Relaxed crystal structures

RaSiO3 (Pm-3m), relaxed in r2SCAN:
{"group": "Pm-3m", "cell": {"a": 3.876}, "sites": [["Ra", "1a", 0, 0, 0], ["Si", "1b", 0.5, 0.5, 0.5], ["O", "3c", 0, 0.5, 0.5]]}
